Relaxed structures from a DFT study of interstitial O in amorphous InGaZnO4 (cooled at 270 K/ps)

They can include metastable forms and reference structures, such as a clean host or a free molecule. Learned potentials proposed many of the starting structures, and made any amorphous part.

A periodic cell (24 Ga, 24 In, 97 O and 24 Zn atoms, charge -1, net moment 1 μB), relaxed in HSE06:
169
Lattice="13.0541 0 0 0 13.0541 0 0 0 13.0541" pbc="T T T"
O 11.207 4.309 0.208
O 9.837 1.988 0.31
O 4.318 11.827 0.266
In 4.638 6.835 0.426
O 9.988 11.773 0.424
O 7.155 10.32 0.678
O 9.569 8.22 0.802
Zn 3.705 3.45 0.956
Zn 6.707 4.614 0.989
O 0.295 12.183 1.049
In 2.524 12.69 1.037
O 0.052 2.387 1.188
O 2.184 10.035 1.164
Ga 11.286 2.746 1.267
O 4.713 9.246 1.268
Zn 9.514 0.341 1.383
O 8.752 4.868 1.358
In 9.078 10.169 1.38
Ga 0.405 10.162 1.535
O 3.07 1.605 1.668
Zn 6.668 1.725 1.743
O 6.221 6.334 1.706
Zn 12.264 6.983 1.706
O 0.387 5.304 1.939
O 5.652 3.337 2.023
Zn 9.326 6.678 1.968
O 3.078 7.065 1.988
In 5.509 11.099 1.963
Ga 3.171 8.899 2.265
O 12.822 8.65 2.38
O 5.789 0.14 2.515
O 11.07 0.558 2.634
O 2.831 4.249 2.596
O 8.325 1.203 2.68
Ga 12.628 12.756 2.692
Ga 1.984 5.862 2.767
O 3.308 12.06 2.848
In 1.603 2.466 2.853
O 10.978 3.277 3.002
O 10.975 6.282 3.046
Zn 9.19 4.239 3.12
O 10.05 10.16 3.152
O 0.116 11.06 3.319
Zn 4.145 0.687 3.46
Ga 6.582 6.455 3.47
Zn 4.556 3.896 3.57
O 6.839 10.935 3.604
O 8.377 6.113 3.724
O 0.777 0.62 3.777
In 12.391 4.761 3.796
O 3.246 9.092 4.032
Zn 1.843 11.886 4.044
O 6.263 8.12 4.14
In 11.947 9.364 4.114
In 9.966 1.542 4.176
In 7.121 13.042 4.163
O 5.155 5.62 4.341
O 1.055 6.197 4.327
O 3.603 2.318 4.367
O 0.7 3.249 4.61
Ga 9.51 10.876 4.744
O 9.088 12.662 4.719
O 9.099 3.366 4.816
Ga 6.736 9.693 4.96
In 9.952 6.465 5.121
In 4.444 7.698 5.115
Zn -0.001 1.573 5.434
O 10.694 8.319 5.353
O 5.28 12.841 5.367
O 6.973 1.851 5.47
O 0.42 8.936 5.525
O 11.457 5.1 5.611
O 11.196 10.906 5.605
Ga 1.208 7.26 5.811
Zn 2.251 9.727 5.785
O 8.327 9.959 5.81
O 2.573 11.634 5.754
O 11.211 1.43 5.953
In 2.59 2.968 6.091
O 5.273 9.692 6.101
Ga 7.937 3.251 6.197
Zn 5.093 5.032 6.332
O 3.237 4.909 6.369
O 2.845 7.925 6.386
Ga 5.574 1.235 6.45
Zn 4.429 11.469 6.467
Zn 10.826 12.533 6.538
O 6.87 4.586 6.743
O 1.344 1.294 6.891
O 9.029 6.926 6.931
Zn 9.613 8.803 6.924
O 5.455 6.944 6.965
Zn 12.581 10.132 6.986
O 4.326 2.342 7.191
Zn 1.452 12.357 7.238
In 12.485 4.71 7.293
O 9.319 0.302 7.397
O 0.732 6.422 7.383
O 1.368 10.425 7.701
O 12.394 12.224 7.705
Ga 10.367 1.815 7.791
O 8.98 3.103 7.804
O 1.249 3.73 7.795
In 7.31 6.404 7.821
Zn 2.417 5.421 8.031
In 4.995 8.717 8.024
O 6.182 0.629 8.104
O 11.772 2.987 8.362
O 12.025 8.913 8.362
O 4.474 10.818 8.42
O 3.113 12.866 8.389
Zn 7.877 12.862 8.425
Ga 1.209 2.099 8.639
O 9.526 9.794 8.656
O 6.9 8.341 8.84
Zn 12.805 7.262 8.932
In 4.661 1.589 9.134
O 11.837 5.617 9.107
O 3.476 8.242 9.264
In 2 9.61 9.38
Ga 12.071 12.824 9.415
O 10.641 0.921 9.512
Ga 8.489 3.67 9.5
O 7.52 5.211 9.545
Ga 7.949 9.652 9.533
O 7.251 11.367 9.502
Ga 11.066 9.732 9.644
O 0.605 0.69 9.725
O 2.718 2.176 9.811
O 2.839 5.407 9.881
Ga 5.437 11.362 9.874
Ga 11.662 4.039 9.953
O 8.059 2.059 10.407
O 0.851 8.1 10.419
O 11.692 11.298 10.418
In 2.494 12.857 10.434
O 5.233 2.926 10.62
O 4.729 12.944 10.57
O 9.991 3.75 10.726
Zn 2.857 7.097 10.68
O 2.388 10.852 10.971
O 12.926 3.557 11.142
In 3.423 3.914 11.115
O 11.075 8.534 11.082
In 10.071 1.637 11.344
Zn 7.25 6.053 11.288
O 8.329 9.176 11.32
O 5.423 10.141 11.298
Ga 6.752 2.64 11.597
O 9.184 6.244 11.804
O 11.913 0.697 11.938
Ga 12.789 8.34 11.874
Ga 9.595 7.972 12.022
In 0.605 1.883 12.219
O 6.262 7.433 12.182
O 2.091 0.502 12.278
O 7.526 4.185 12.257
O 3.26 7.888 12.316
Ga 6.698 9.217 12.293
Zn 5.304 0.07 12.408
In 3.595 9.929 12.465
In 11.845 11.775 12.508
O 1.999 3.612 12.645
Ga 9.462 4.621 12.66
O 4.499 4.806 12.786
O 12.724 6.817 12.847
O 6.533 1.361 12.867
In 0.211 4.794 12.903
O 12.679 9.887 12.885

A periodic cell (24 Ga, 24 In, 96 O and 24 Zn atoms), relaxed in r2SCAN:
168
Lattice="13.0541 0 0 0 13.0541 0 0 0 13.0541" pbc="T T T"
O 11.192 4.202 0.175
O 9.796 1.927 0.251
O 4.301 11.805 0.321
In 4.677 6.848 0.39
O 10.033 11.761 0.397
O 9.651 8.168 0.723
O 7.225 10.253 0.674
Zn 3.691 3.469 0.908
Zn 6.653 4.583 0.916
O 0.1 2.412 1.112
O 0.315 12.163 1.078
In 2.513 12.696 1.085
Ga 11.299 2.619 1.22
O 4.736 9.191 1.248
O 2.186 10.002 1.169
Zn 9.425 0.299 1.311
O 8.711 4.875 1.319
In 9.183 10.111 1.306
O 3.062 1.612 1.618
Ga 0.41 10.152 1.577
Zn 6.595 1.642 1.718
O 6.201 6.301 1.733
O 2.972 6.997 1.782
Zn 12.23 6.986 1.754
O 5.619 3.27 1.933
Zn 9.295 6.679 1.919
In 5.595 11.024 1.912
O 0.367 5.294 1.989
Ga 3.177 8.794 2.196
O 12.854 8.632 2.437
O 11.038 0.587 2.529
O 5.698 0.075 2.557
O 2.841 4.269 2.608
O 8.265 1.104 2.659
Ga 12.594 12.774 2.688
In 1.619 2.466 2.834
Ga 1.965 5.884 2.794
O 10.964 3.244 2.943
O 3.096 12.048 2.995
Zn 9.197 4.264 3.058
O 10.937 6.281 3.055
O 10.017 10.056 3.172
O 13.052 11.08 3.363
Zn 4.574 3.764 3.517
Ga 6.568 6.401 3.503
Zn 4.074 0.545 3.652
O 8.383 6.154 3.684
O 6.779 10.858 3.663
O 0.695 0.644 3.816
In 12.35 4.755 3.777
O 3.271 8.652 3.967
In 9.918 1.552 4.084
In 11.919 9.365 4.141
Zn 1.668 11.876 4.249
In 7.041 13.001 4.203
O 3.505 2.285 4.354
O 5.31 5.333 4.392
O 1.051 6.321 4.367
O 6.087 7.923 4.406
O 0.681 3.304 4.585
Ga 9.331 10.747 4.71
O 9.036 12.59 4.735
O 9.111 3.391 4.752
Ga 6.481 9.609 5.011
In 9.931 6.454 5.112
In 4.28 7.059 5.251
Zn 12.964 1.64 5.396
O 5.135 12.946 5.438
O 7.03 1.853 5.453
O 10.768 8.284 5.457
Zn 2.98 9.742 5.497
O 11.41 5.045 5.603
O 0.441 9.207 5.591
O 10.97 10.916 5.748
Ga 1.166 7.513 5.795
O 8.163 9.84 5.796
O 11.147 1.369 5.946
In 2.501 3.159 6.007
O 2.427 11.504 5.98
O 5.016 9.881 6.095
Ga 8.04 3.245 6.199
O 3.301 5.145 6.197
Ga 5.581 1.38 6.439
O 2.844 7.995 6.428
Zn 10.322 12.549 6.41
Zn 5.116 4.612 6.529
O 6.946 4.523 6.828
O 1.24 1.54 6.852
O 8.993 6.895 6.922
Zn 9.482 8.777 6.874
Zn 12.534 10.313 6.869
Zn 4.376 11.774 6.896
O 4.404 2.671 7.082
In 12.547 4.828 7.242
O 5.329 6.838 7.178
Zn 1.566 12.708 7.246
O 0.695 6.612 7.37
O 9.171 0.496 7.466
O 1.364 3.969 7.725
Ga 10.486 1.849 7.769
O 9.177 3.215 7.765
In 7.264 6.422 7.847
O 12.845 12.025 7.789
Zn 2.503 5.696 7.919
In 4.929 8.761 7.996
O 6.097 0.743 8.103
O 3.163 13.038 8.316
O 12.02 2.978 8.362
O 4.681 10.771 8.542
Ga 1.091 2.333 8.636
O 12.691 9.248 8.597
O 9.724 9.706 8.625
Zn 7.828 0.184 8.738
O 6.962 8.474 8.723
Zn 12.868 7.218 9.05
In 4.475 1.639 9.059
O 11.784 5.659 9.059
O 3.201 8.381 9.102
O 10.787 0.882 9.417
Ga 8.527 3.664 9.446
Ga 12.238 12.808 9.373
O 7.531 5.183 9.545
In 1.605 9.547 9.46
Ga 8.062 9.731 9.468
O 7.418 11.482 9.599
O 0.657 0.807 9.736
O 3.071 5.531 9.734
Ga 11.225 9.764 9.66
O 2.633 2.434 9.789
Ga 11.704 4.078 9.937
Ga 5.585 11.398 9.957
O 8.086 1.946 10.26
In 2.541 12.809 10.307
O 11.771 11.342 10.435
O 5.246 2.885 10.574
O 10.033 3.677 10.648
Zn 2.947 7.165 10.604
O 0.858 7.897 10.599
O 4.747 12.947 10.582
O 2.24 10.826 10.917
O 11.141 8.473 10.999
O 13.003 3.623 11.096
In 3.486 4.019 11.051
In 10.154 1.59 11.281
Zn 7.271 5.976 11.291
O 8.397 9.162 11.259
O 5.475 10.156 11.352
Ga 6.772 2.538 11.515
O 9.225 6.17 11.753
Ga 9.63 7.905 11.931
O 11.985 0.741 11.957
Ga 12.758 8.267 11.991
In 0.75 1.897 12.095
O 2.166 0.421 12.213
O 7.571 4.077 12.199
O 6.342 7.396 12.164
O 3.357 7.934 12.225
Ga 6.769 9.182 12.251
Zn 5.2 0.105 12.429
In 3.59 9.967 12.429
In 11.921 11.81 12.522
O 2.071 3.659 12.622
Ga 9.461 4.552 12.656
O 6.565 1.285 12.831
O 4.602 4.815 12.752
O 12.588 6.742 12.92
O 12.637 9.853 12.936
In 0.205 4.728 12.972

A periodic cell (24 Ga, 24 In, 97 O and 24 Zn atoms, charge -2), relaxed in r2SCAN:
169
Lattice="13.0541 0 0 0 13.0541 0 0 0 13.0541" pbc="T T T"
O 11.165 4.288 0.223
O 4.299 11.785 0.222
O 9.768 1.965 0.318
O 9.955 11.77 0.447
In 4.664 6.878 0.458
O 7.134 10.318 0.648
O 9.555 8.207 0.799
Zn 6.655 4.604 0.935
O 0.036 2.417 1.043
Zn 3.712 3.463 0.985
In 2.496 12.649 1.008
O 2.167 10.017 1.148
O 0.272 12.134 1.064
Ga 11.259 2.691 1.226
O 4.697 9.202 1.261
Zn 9.466 0.32 1.396
O 8.722 4.863 1.35
In 9.046 10.153 1.405
Ga 0.39 10.12 1.558
O 3.059 1.584 1.689
Zn 6.677 1.723 1.725
O 6.262 6.332 1.696
Zn 12.26 6.96 1.772
O 5.639 3.316 2.003
O 0.408 5.256 2.005
Zn 9.315 6.664 1.959
O 3.07 7.028 2.011
In 5.477 11.083 1.956
Ga 3.143 8.874 2.258
O 5.798 0.132 2.483
O 12.884 8.603 2.456
O 11.068 0.548 2.607
O 8.32 1.232 2.69
In 1.46 2.488 2.674
O 2.845 4.197 2.672
Ga 12.604 12.703 2.709
Ga 2.007 5.829 2.847
O 3.347 12.038 2.809
O 10.979 3.243 2.978
Zn 9.169 4.212 3.084
O 10.961 6.259 3.067
O 10.088 10.108 3.155
Zn 4.128 0.734 3.353
O 0.146 11.037 3.363
Ga 6.593 6.422 3.469
Zn 4.616 3.858 3.609
O 6.878 10.919 3.568
O 0.791 0.613 3.702
O 8.387 6.102 3.721
In 12.378 4.742 3.82
O 3.222 9.061 4.03
Zn 1.886 11.893 4.025
O 6.27 8.098 4.105
In 7.108 0.004 4.177
In 9.965 1.561 4.172
In 11.991 9.334 4.19
O 5.161 5.606 4.343
O 1.047 6.225 4.382
O 3.874 2.268 4.485
O 0.713 3.219 4.542
Ga 9.529 10.883 4.714
O 9.099 12.659 4.688
O 9.109 3.418 4.816
Ga 6.76 9.664 4.92
In 9.952 6.396 5.145
In 4.449 7.677 5.126
Zn 13.014 1.539 5.363
O 6.943 1.903 5.441
O 10.766 8.239 5.425
O 5.354 12.849 5.403
O 11.475 5.046 5.648
O 0.45 8.975 5.638
O 11.197 10.91 5.608
O 2.784 11.633 5.656
Zn 2.304 9.767 5.789
O 8.351 9.946 5.782
O 11.194 1.427 5.935
Ga 1.237 7.273 5.884
In 2.559 2.982 5.984
O 5.305 9.629 6.056
Ga 7.91 3.282 6.18
O 3.164 4.968 6.271
Ga 5.49 1.342 6.409
Zn 5.029 4.978 6.358
O 2.866 7.98 6.439
Zn 4.616 11.443 6.469
Zn 10.734 12.53 6.571
O 1.321 1.259 6.701
O 6.832 4.618 6.713
O 8.987 6.915 6.919
Zn 9.582 8.78 6.87
O 5.372 6.915 7.022
Zn 12.656 10.322 7.03
Zn 1.84 12.461 7.141
O 4.302 2.497 7.214
O 9.224 0.383 7.33
In 12.554 4.638 7.314
O 0.763 6.389 7.443
O 1.486 10.638 7.66
Ga 10.327 1.842 7.778
O 8.929 3.134 7.791
O 1.317 3.608 7.794
In 7.258 6.42 7.827
O 12.215 12.178 7.778
Zn 2.455 5.318 8.034
In 4.912 8.726 8.049
O 6.108 0.706 8.086
O 4.622 10.833 8.348
O 11.672 3.024 8.363
Zn 7.813 13.007 8.441
O 2.888 0.318 8.515
Ga 1.521 1.887 8.586
O 12.469 9.09 8.593
O 9.65 9.676 8.635
O 6.904 8.386 8.802
Zn 12.814 7.2 9.004
O 11.779 5.63 9.076
In 4.559 1.618 9.162
O 3.347 8.39 9.3
In 1.665 9.55 9.343
O 10.565 0.913 9.494
Ga 8.449 3.667 9.496
O 7.487 5.215 9.549
Ga 8.014 9.667 9.474
O 7.35 11.406 9.488
Ga 12.048 12.873 9.454
Ga 11.155 9.752 9.678
O 0.551 0.779 9.808
O 2.995 5.467 9.827
Ga 5.515 11.372 9.825
O 2.672 2.372 10.034
Ga 11.615 4.056 9.95
O 8.038 2.019 10.367
In 2.493 12.703 10.412
O 11.678 11.332 10.48
O 5.259 2.948 10.623
O 0.854 7.93 10.55
O 4.733 12.9 10.562
O 9.949 3.75 10.738
Zn 2.849 7.131 10.658
O 2.228 10.744 10.976
O 12.913 3.655 11.135
O 11.09 8.489 11.065
In 3.469 3.997 11.159
O 5.431 10.133 11.244
In 10.032 1.617 11.345
Zn 7.232 6.046 11.285
O 8.358 9.193 11.283
Ga 6.753 2.602 11.585
O 9.167 6.239 11.796
In 0.681 1.9 11.942
O 11.891 0.729 11.951
Ga 9.591 7.967 12.011
Ga 12.759 8.279 11.954
O 2.079 0.435 12.244
O 7.525 4.16 12.237
O 6.272 7.444 12.16
Ga 6.716 9.229 12.239
O 3.254 7.853 12.33
Zn 5.305 0.036 12.394
In 3.579 9.895 12.399
In 11.836 11.795 12.547
O 2.032 3.642 12.7
Ga 9.44 4.608 12.65
O 4.572 4.823 12.843
O 6.551 1.314 12.86
O 12.65 6.77 12.936
O 12.597 9.838 12.945
In 0.193 4.737 12.969

A periodic cell (24 Ga, 24 In, 97 O and 24 Zn atoms, charge -2), relaxed in HSE06:
169
Lattice="13.0541 0 0 0 13.0541 0 0 0 13.0541" pbc="T T T"
O 11.162 4.31 0.226
O 4.292 11.798 0.231
O 9.802 1.97 0.319
In 4.66 6.864 0.442
O 9.971 11.764 0.452
O 7.147 10.316 0.663
O 9.553 8.213 0.801
Zn 3.69 3.474 0.956
Zn 6.661 4.604 0.951
In 2.486 12.661 0.998
O 0.042 2.425 1.064
O 2.163 10.002 1.149
O 0.27 12.135 1.067
Ga 11.271 2.724 1.231
O 4.701 9.23 1.262
Zn 9.498 0.33 1.4
O 8.719 4.868 1.354
In 9.059 10.156 1.396
O 3.036 1.594 1.649
Ga 0.391 10.125 1.556
Zn 6.678 1.716 1.724
O 6.233 6.325 1.704
Zn 12.255 6.966 1.767
O 5.634 3.312 1.997
O 0.388 5.273 1.99
Zn 9.304 6.669 1.966
O 3.06 7.038 1.982
In 5.48 11.094 1.952
Ga 3.156 8.875 2.251
O 12.828 8.629 2.444
O 5.791 0.134 2.498
O 11.067 0.527 2.645
O 2.824 4.22 2.622
O 8.318 1.213 2.692
In 1.486 2.487 2.705
Ga 12.612 12.707 2.713
Ga 1.99 5.844 2.813
O 3.327 12.061 2.791
O 10.981 3.242 2.982
Zn 9.198 4.23 3.095
O 10.951 6.242 3.064
O 10.064 10.13 3.155
Zn 4.113 0.765 3.302
O 0.148 11.041 3.36
Ga 6.587 6.425 3.47
Zn 4.579 3.879 3.577
O 6.844 10.927 3.572
O 0.791 0.617 3.704
O 8.381 6.105 3.729
In 12.38 4.742 3.814
O 3.237 9.056 4.017
Zn 1.89 11.912 4.027
O 6.274 8.097 4.107
In 7.1 -0.001 4.177
In 9.954 1.549 4.176
In 11.98 9.358 4.188
O 5.152 5.614 4.34
O 3.75 2.294 4.401
O 1.049 6.221 4.357
O 0.697 3.227 4.531
Ga 9.522 10.895 4.72
O 9.076 12.665 4.706
O 9.107 3.396 4.813
Ga 6.755 9.667 4.912
In 9.961 6.416 5.135
In 4.459 7.695 5.124
Zn 13.017 1.554 5.368
O 10.742 8.261 5.397
O 6.95 1.896 5.462
O 5.403 12.828 5.454
O 11.484 5.074 5.638
O 0.436 8.961 5.624
O 11.189 10.913 5.607
O 2.773 11.61 5.66
Zn 2.291 9.742 5.778
O 8.34 9.952 5.773
O 11.19 1.423 5.934
Ga 1.226 7.26 5.861
In 2.579 2.945 6.008
O 5.308 9.611 6.057
Ga 7.916 3.284 6.179
O 3.185 4.908 6.306
Zn 5.044 5.008 6.345
O 2.858 7.945 6.399
Ga 5.566 1.287 6.48
Zn 4.606 11.414 6.459
Zn 10.762 12.535 6.577
O 1.327 1.251 6.706
O 6.845 4.623 6.708
O 8.988 6.913 6.905
Zn 9.562 8.784 6.864
O 5.399 6.927 7.016
Zn 12.656 10.308 7.039
O 4.312 2.412 7.2
Zn 1.846 12.443 7.153
In 12.54 4.643 7.308
O 9.251 0.358 7.369
O 0.755 6.38 7.42
O 1.487 10.61 7.663
Ga 10.321 1.84 7.783
O 8.914 3.116 7.798
O 1.287 3.592 7.787
In 7.274 6.411 7.82
O 12.231 12.173 7.793
Zn 2.429 5.295 8.038
In 4.948 8.721 8.055
O 6.149 0.71 8.161
O 11.646 3.047 8.35
O 4.66 10.814 8.351
O 2.878 0.295 8.535
Zn 7.848 12.981 8.488
Ga 1.514 1.877 8.588
O 12.451 9.089 8.597
O 9.643 9.666 8.648
O 6.917 8.37 8.813
Zn 12.826 7.209 8.988
O 11.804 5.629 9.079
In 4.551 1.603 9.171
O 3.358 8.381 9.259
In 1.698 9.552 9.345
O 10.586 0.936 9.511
Ga 8.455 3.666 9.501
O 7.498 5.216 9.541
Ga 8.016 9.653 9.494
O 7.353 11.387 9.52
Ga 12.048 12.875 9.462
Ga 11.15 9.753 9.682
O 0.55 0.781 9.812
O 2.985 5.466 9.83
Ga 5.515 11.364 9.839
Ga 11.615 4.059 9.944
O 2.69 2.38 9.999
O 8.058 2.034 10.396
In 2.482 12.708 10.425
O 0.863 7.955 10.537
O 11.662 11.336 10.483
O 5.253 2.93 10.631
Zn 2.869 7.146 10.64
O 4.721 12.887 10.565
O 9.953 3.761 10.737
O 2.262 10.745 10.964
In 3.462 3.993 11.138
O 11.091 8.5 11.077
O 12.877 3.634 11.154
Zn 7.24 6.049 11.281
O 8.353 9.184 11.297
O 5.435 10.139 11.268
In 10.054 1.641 11.352
Ga 6.753 2.607 11.59
O 9.169 6.247 11.801
Ga 12.77 8.289 11.944
O 11.892 0.718 11.958
In 0.656 1.9 11.98
Ga 9.595 7.97 12.017
O 2.053 0.436 12.241
O 7.522 4.164 12.243
O 6.28 7.443 12.176
O 3.291 7.87 12.31
Ga 6.715 9.228 12.259
Zn 5.304 0.038 12.385
In 3.586 9.905 12.414
In 11.835 11.79 12.546
O 2.01 3.651 12.661
Ga 9.436 4.621 12.656
O 4.546 4.828 12.817
O 6.546 1.318 12.857
O 12.674 6.78 12.924
O 12.623 9.851 12.928
In 0.188 4.749 12.958

A periodic cell (24 Ga, 24 In, 96 O and 24 Zn atoms), relaxed in r2SCAN:
168
Lattice="13.0541 0 0 0 13.0541 0 0 0 13.0541" pbc="T T T"
O 11.213 4.255 0.199
O 4.305 11.822 0.2
O 9.784 1.96 0.299
O 9.958 11.772 0.449
In 4.68 6.906 0.475
O 7.135 10.338 0.615
O 9.548 8.216 0.799
Zn 6.715 4.625 0.984
O 0.283 12.189 1.044
In 2.525 12.655 1.05
Zn 3.772 3.449 1.065
O 2.177 10.064 1.136
O 0.02 2.391 1.156
Ga 11.232 2.698 1.279
O 4.696 9.231 1.259
Zn 9.467 0.318 1.396
O 8.777 4.867 1.366
In 9.03 10.157 1.406
Ga 0.4 10.152 1.555
Zn 6.684 1.707 1.698
O 6.29 6.356 1.698
O 3.082 1.587 1.787
Zn 12.314 6.964 1.779
In 5.516 11.096 1.931
O 5.679 3.321 2.017
O 0.46 5.235 2.007
Zn 9.359 6.681 1.972
O 3.102 7.055 2.048
Ga 3.142 8.915 2.261
O 12.932 8.614 2.443
O 5.816 0.126 2.457
O 11.08 0.609 2.584
O 8.333 1.242 2.683
In 1.48 2.498 2.743
Ga 12.61 12.746 2.693
O 2.888 4.184 2.753
O 3.354 12.021 2.845
Ga 2.052 5.83 2.864
O 10.992 3.286 3.016
Zn 9.162 4.232 3.123
O 11.008 6.293 3.078
O 10.088 10.092 3.146
O 0.122 11.063 3.332
Zn 4.169 0.687 3.422
Ga 6.615 6.469 3.471
O 6.933 10.931 3.544
Zn 4.691 3.855 3.645
O 8.407 6.124 3.725
O 0.778 0.631 3.751
In 12.409 4.771 3.834
O 3.199 9.129 4.034
Zn 1.87 11.882 4.026
O 6.261 8.145 4.091
In 11.978 9.324 4.15
In 7.136 0.005 4.154
In 9.979 1.579 4.179
O 5.194 5.628 4.342
O 1.072 6.218 4.394
O 4.032 2.257 4.617
O 0.776 3.227 4.636
Ga 9.521 10.867 4.7
O 9.135 12.662 4.683
O 9.103 3.412 4.837
Ga 6.748 9.707 4.923
In 4.441 7.731 5.091
In 9.96 6.412 5.156
O 5.269 12.844 5.272
Zn 0.008 1.55 5.411
O 6.955 1.878 5.439
O 10.781 8.248 5.44
O 0.451 8.979 5.602
O 11.192 10.884 5.6
O 11.47 5.038 5.651
Zn 2.28 9.812 5.807
O 8.34 9.964 5.791
O 2.595 11.736 5.759
O 11.233 1.437 5.949
Ga 1.25 7.296 5.879
In 2.581 3.047 6.028
O 5.278 9.705 6.044
Ga 5.36 1.394 6.21
Ga 7.917 3.255 6.209
O 3.204 5.012 6.318
Zn 5.073 5.049 6.33
O 2.877 8.022 6.435
Zn 4.497 11.496 6.424
Zn 10.732 12.528 6.496
O 6.825 4.565 6.795
O 1.367 1.248 6.869
O 8.988 6.915 6.93
Zn 9.564 8.784 6.868
O 5.402 6.957 6.968
Zn 12.567 10.161 7.002
Zn 1.279 12.391 7.124
O 4.242 2.439 7.244
O 9.261 0.377 7.325
In 12.54 4.693 7.319
O 0.771 6.431 7.448
O 1.415 10.589 7.708
O 12.285 12.201 7.678
Ga 10.382 1.829 7.778
O 9.028 3.156 7.791
O 1.32 3.708 7.804
In 7.256 6.434 7.839
O 6.045 0.62 7.906
In 4.876 8.747 8.004
Zn 2.474 5.418 8.052
O 4.448 10.872 8.328
Zn 7.758 12.922 8.255
O 11.856 2.93 8.387
Ga 1.212 2.052 8.603
O 12.374 9.03 8.572
O 9.608 9.694 8.625
O 6.849 8.394 8.796
Zn 12.822 7.2 9.029
In 4.789 1.703 9.113
O 11.823 5.589 9.12
O 3.352 8.318 9.29
In 1.737 9.573 9.392
O 7.27 11.392 9.384
Ga 12.026 12.787 9.412
O 10.607 0.899 9.482
Ga 8.499 3.702 9.483
Ga 7.972 9.667 9.452
O 0.625 0.57 9.638
O 7.508 5.229 9.561
O 2.752 1.933 9.733
Ga 11.101 9.698 9.681
Ga 5.449 11.352 9.761
O 2.887 5.394 9.9
Ga 11.684 4.001 9.973
O 8.011 2.076 10.35
O 4.688 12.945 10.437
O 11.651 11.291 10.451
In 2.498 12.885 10.456
O 0.863 7.978 10.556
O 5.223 2.982 10.661
O 10.001 3.725 10.724
Zn 2.848 7.107 10.692
O 2.314 10.879 10.926
O 13.007 3.566 11.126
O 11.084 8.476 11.09
In 3.467 3.985 11.237
O 5.42 10.174 11.224
In 10.021 1.601 11.325
Zn 7.25 6.066 11.297
O 8.348 9.196 11.257
Ga 6.767 2.655 11.605
O 9.189 6.233 11.796
O 11.908 0.694 11.895
Ga 9.571 7.971 12.018
Ga 12.759 8.291 11.96
In 0.596 1.867 12.207
O 6.266 7.461 12.151
Ga 6.708 9.247 12.211
Zn 5.284 0.048 12.319
O 2.131 0.544 12.316
O 7.539 4.189 12.266
O 3.26 7.883 12.337
In 3.581 9.931 12.399
In 11.82 11.772 12.534
O 2.04 3.583 12.727
Ga 9.476 4.616 12.661
O 6.512 1.329 12.821
O 4.542 4.832 12.887
O 12.691 6.774 12.937
O 12.618 9.855 12.941
In 0.221 4.761 12.955
